Relaxed structures from a DFT study of a free-standing 0.53 nm thick (001) film of TiSi2 (Cmcm); 3 atomic layers

They can include metastable forms, forms that only their symmetry keeps from distorting, and reference structures, such as a clean host or a free molecule. Many lattices were held, and may come from another functional.

A bulk crystal (TiSi2), relaxed in r2SCAN with the lattice free:
{"group": "Cmcm", "cell": {"a": 3.528, "b": 13.526, "c": 3.566}, "sites": [["Si", "4c", 0, 0.2497, 0.25], ["Si", "4c", 0, 0.4417, 0.75], ["Ti", "4c", 0, 0.1032, 0.75]]}

A bulk crystal (TiSi2), relaxed in PBEsol with the lattice free:
{"group": "Cmcm", "cell": {"a": 3.515, "b": 13.353, "c": 3.561}, "sites": [["Si", "4c", 0, 0.2495, 0.75], ["Si", "4c", 0, 0.44, 0.25], ["Ti", "4c", 0, 0.1025, 0.25]]}

A bulk crystal (TiSi2), relaxed in RPBE with the lattice free:
{"group": "Cmcm", "cell": {"a": 3.567, "b": 13.657, "c": 3.596}, "sites": [["Si", "4c", 0, 0.2497, 0.75], ["Si", "4c", 0, 0.4411, 0.25], ["Ti", "4c", 0, 0.1034, 0.25]]}

A film (6 Si and 3 Ti atoms), relaxed in PBEsol:
9
Lattice="3.5282 0 0 1.7641 6.7629 0 0 0 18.6" pbc="T T F"
Si 3.528 6.097 7.436
Ti 3.528 1.328 7.567
Si 1.764 3.33 7.56
Si 1.764 0.786 9.3
Si 3.528 3.351 9.3
Ti 1.764 5.396 9.3
Ti 3.528 1.328 11.033
Si 1.764 3.33 11.04
Si 3.528 6.097 11.164

A film (6 Si and 3 Ti atoms), relaxed in r2SCAN:
9
Lattice="3.5282 0 0 1.7641 6.7629 0 0 0 18.6" pbc="T T F"
Si 3.528 6.116 7.418
Ti 3.528 1.332 7.557
Si 1.764 3.329 7.557
Si 1.764 0.76 9.3
Si 3.528 3.344 9.3
Ti 1.764 5.388 9.3
Ti 3.528 1.332 11.043
Si 1.764 3.329 11.043
Si 3.528 6.116 11.182
